Relaxed structures from a DFT study of the step N-H* + MoO2Cl2 → N-MoO2Cl* + HCl on Si(100)-(2×1), with one NH2 and one H on each dimer, and every NH2 on the same side of the row

They can include metastable forms, forms that only their symmetry keeps from distorting, and reference structures, such as a clean host or a free molecule. Many lattices were held, and may come from another functional. Learned potentials proposed many of the starting structures, and made any amorphous part.

A slab (1 Cl, 27 H, 1 Mo, 4 N, 2 O and 56 Si atoms), relaxed in r2SCAN+rVV10 with the first 32 atoms held:
91
Lattice="10.8715 0 0 0 10.8715 0 0 0 23" pbc="T T F"
H 0.806 0.806 4.756
H 6.239 0.804 4.75
H 1.912 1.912 4.756
H 7.35 1.914 4.75
H 3.524 3.524 4.756
H 8.957 3.522 4.75
H 4.63 4.63 4.756
H 10.068 4.632 4.75
H 0.804 6.239 4.75
H 6.242 6.242 4.756
H 7.348 7.348 4.756
H 1.914 7.35 4.75
H 3.522 8.957 4.75
H 8.959 8.959 4.756
H 4.632 10.068 4.75
H 10.066 10.066 4.756
Si 0 0 5.678
Si 5.436 0 5.678
Si 2.718 2.718 5.678
Si 8.154 2.718 5.678
Si 0 5.436 5.678
Si 5.436 5.436 5.678
Si 2.718 8.154 5.678
Si 8.154 8.154 5.678
Si 4.077 1.359 7.037
Si 9.513 1.359 7.037
Si 1.359 4.077 7.037
Si 6.795 4.077 7.037
Si 4.077 6.795 7.037
Si 9.513 6.795 7.037
Si 1.359 9.513 7.037
Si 6.795 9.513 7.037
Si 8.131 0.025 8.394
Si 5.467 2.693 8.388
Si 10.846 2.741 8.391
Si 8.169 5.417 8.395
Si 2.695 5.459 8.389
Si 0.018 8.139 8.393
Si 5.415 8.175 8.394
Si 2.744 10.842 8.389
Si 1.357 1.35 9.653
Si 4.093 4.083 9.652
Si 6.791 6.797 9.681
Si 9.507 9.518 9.677
Si 6.8 1.362 9.835
Si 9.5 4.071 9.826
Si 1.357 6.799 9.82
Si 4.083 9.512 9.831
Si 2.747 2.696 10.937
Si -0.001 0.01 10.993
Si 5.434 5.429 10.999
Si 8.148 8.16 10.997
Si 8.15 2.72 11.248
Si 10.861 5.436 11.203
Si 2.725 8.144 11.221
Si 5.457 10.861 11.23
Si 1.448 3.989 12.382
Si 9.573 1.281 12.503
Si 4.02 1.43 12.452
Si 6.718 4.151 12.502
Si 4.13 6.708 12.488
Si 9.435 6.856 12.47
Si 6.87 9.437 12.505
Si 1.291 9.576 12.457
Si 0.545 2.213 13.637
Si 2.234 0.492 13.659
Si 4.916 3.22 13.695
Si 3.178 4.892 13.691
Si 7.637 5.956 13.698
Si 5.914 7.635 13.719
Si 10.382 8.638 13.674
Si 8.688 10.348 13.74
H 2.592 0.149 15.07
H 5.25 2.838 15.1
H 8.002 5.648 15.11
H 10.763 8.264 15.073
N 0.294 2.837 15.276
O 8.236 2.925 15.348
N 2.554 5.094 15.322
H 1.799 5.767 15.418
N 5.422 7.877 15.37
N 8.477 10.795 15.396
H 1.084 3.446 15.549
H 4.649 8.507 15.546
H 7.827 0.661 15.634
H 3.247 5.302 16.033
H 6.142 8.024 16.064
H 8.529 10.1 16.126
Mo 9.607 3.111 16.34
O 9.7 4.697 16.919
Cl 9.545 1.724 18.151

A slab (1 Cl, 27 H, 1 Mo, 4 N, 2 O and 56 Si atoms), relaxed in rev-vdW-DF2 with the first 32 atoms held:
91
Lattice="10.8715 0 0 0 10.8715 0 0 0 23" pbc="T T F"
H 0.806 0.806 4.756
H 6.239 0.804 4.75
H 1.912 1.912 4.756
H 7.35 1.914 4.75
H 3.524 3.524 4.756
H 8.957 3.522 4.75
H 4.63 4.63 4.756
H 10.068 4.632 4.75
H 0.804 6.239 4.75
H 6.242 6.242 4.756
H 7.348 7.348 4.756
H 1.914 7.35 4.75
H 3.522 8.957 4.75
H 8.959 8.959 4.756
H 4.632 10.068 4.75
H 10.066 10.066 4.756
Si 0 0 5.678
Si 5.436 0 5.678
Si 2.718 2.718 5.678
Si 8.154 2.718 5.678
Si 0 5.436 5.678
Si 5.436 5.436 5.678
Si 2.718 8.154 5.678
Si 8.154 8.154 5.678
Si 4.077 1.359 7.037
Si 9.513 1.359 7.037
Si 1.359 4.077 7.037
Si 6.795 4.077 7.037
Si 4.077 6.795 7.037
Si 9.513 6.795 7.037
Si 1.359 9.513 7.037
Si 6.795 9.513 7.037
Si 8.132 0.025 8.406
Si 5.468 2.693 8.399
Si 10.846 2.74 8.403
Si 8.168 5.417 8.407
Si 2.695 5.459 8.401
Si 0.016 8.142 8.406
Si 5.415 8.175 8.406
Si 2.743 10.842 8.4
Si 1.354 1.348 9.678
Si 4.095 4.084 9.674
Si 6.791 6.797 9.704
Si 9.506 9.52 9.704
Si 9.498 4.069 9.846
Si 1.355 6.8 9.838
Si 4.083 9.514 9.85
Si 6.801 1.362 9.855
Si 10.867 0.014 11.035
Si 2.751 2.693 10.968
Si 5.435 5.429 11.034
Si 8.149 8.159 11.032
Si 10.859 5.435 11.229
Si 2.723 8.146 11.245
Si 8.15 2.719 11.282
Si 5.458 10.86 11.258
Si 1.447 3.99 12.415
Si 4.023 1.428 12.494
Si 6.719 4.15 12.547
Si 4.126 6.713 12.525
Si 9.436 6.851 12.511
Si 6.868 9.439 12.546
Si 1.293 9.574 12.499
Si 9.567 1.284 12.561
Si 2.241 0.487 13.715
Si 0.551 2.218 13.691
Si 3.174 4.897 13.734
Si 10.389 8.628 13.729
Si 4.916 3.218 13.75
Si 7.637 5.957 13.753
Si 5.907 7.638 13.766
Si 8.686 10.34 13.798
H 2.609 0.133 15.135
H 10.783 8.241 15.135
H 5.253 2.83 15.166
H 8.006 5.655 15.177
N 0.323 2.876 15.336
O 8.261 2.936 15.434
N 2.531 5.101 15.377
N 5.395 7.877 15.428
H 1.788 5.803 15.468
N 8.47 10.779 15.467
H 1.124 3.503 15.585
H 4.617 8.517 15.598
H 7.848 0.68 15.71
H 3.232 5.296 16.098
H 6.118 8.027 16.134
H 8.494 10.07 16.199
Mo 9.646 3.151 16.424
O 9.736 4.756 16.99
Cl 9.623 1.759 18.239

A slab (1 Cl, 27 H, 1 Mo, 4 N, 2 O and 56 Si atoms), relaxed in PBEsol with the first 32 atoms held:
91
Lattice="10.8715 0 0 0 10.8715 0 0 0 23" pbc="T T F"
H 0.806 0.806 4.756
H 6.239 0.804 4.75
H 1.912 1.912 4.756
H 7.35 1.914 4.75
H 3.524 3.524 4.756
H 8.957 3.522 4.75
H 4.63 4.63 4.756
H 10.068 4.632 4.75
H 0.804 6.239 4.75
H 6.242 6.242 4.756
H 7.348 7.348 4.756
H 1.914 7.35 4.75
H 3.522 8.957 4.75
H 8.959 8.959 4.756
H 4.632 10.068 4.75
H 10.066 10.066 4.756
Si 0 0 5.678
Si 5.436 0 5.678
Si 2.718 2.718 5.678
Si 8.154 2.718 5.678
Si 0 5.436 5.678
Si 5.436 5.436 5.678
Si 2.718 8.154 5.678
Si 8.154 8.154 5.678
Si 4.077 1.359 7.037
Si 9.513 1.359 7.037
Si 1.359 4.077 7.037
Si 6.795 4.077 7.037
Si 4.077 6.795 7.037
Si 9.513 6.795 7.037
Si 1.359 9.513 7.037
Si 6.795 9.513 7.037
Si 8.131 0.026 8.394
Si 5.472 2.69 8.387
Si 10.844 2.742 8.389
Si 8.167 5.417 8.395
Si 2.694 5.462 8.388
Si 0.017 8.143 8.396
Si 5.413 8.176 8.394
Si 2.746 10.838 8.388
Si 1.354 1.346 9.648
Si 4.098 4.087 9.645
Si 6.79 6.8 9.682
Si 9.507 9.524 9.684
Si 6.8 1.357 9.837
Si 9.498 4.07 9.824
Si 1.359 6.804 9.82
Si 4.083 9.511 9.834
Si 2.756 2.688 10.922
Si -0.001 0.019 11.006
Si 5.431 5.434 11.003
Si 8.148 8.161 11.001
Si 8.152 2.716 11.247
Si 10.861 5.44 11.191
Si 2.727 8.145 11.227
Si 5.459 10.852 11.232
Si 1.452 3.989 12.349
Si 4.02 1.424 12.445
Si 9.575 1.292 12.521
Si 6.718 4.148 12.491
Si 4.134 6.712 12.501
Si 9.441 6.855 12.464
Si 6.872 9.434 12.514
Si 1.29 9.577 12.462
Si 0.558 2.236 13.64
Si 2.229 0.501 13.656
Si 4.914 3.217 13.68
Si 3.176 4.879 13.671
Si 7.649 5.944 13.69
Si 5.931 7.622 13.73
Si 10.375 8.641 13.671
Si 8.687 10.354 13.749
H 2.596 0.161 15.079
H 5.253 2.841 15.1
H 8.027 5.609 15.11
H 10.764 8.256 15.079
N 0.378 2.932 15.267
N 2.515 5.036 15.311
H 1.185 3.599 15.449
H 1.833 5.794 15.427
N 5.464 7.841 15.398
N 8.478 10.84 15.393
H 8.044 0.874 15.595
O 8.334 2.919 15.602
H 4.758 8.546 15.618
H 3.218 5.137 16.051
H 6.202 7.855 16.104
H 8.332 10.162 16.139
Mo 9.792 3.174 16.458
O 9.885 4.772 17.018
Cl 9.946 1.772 18.235
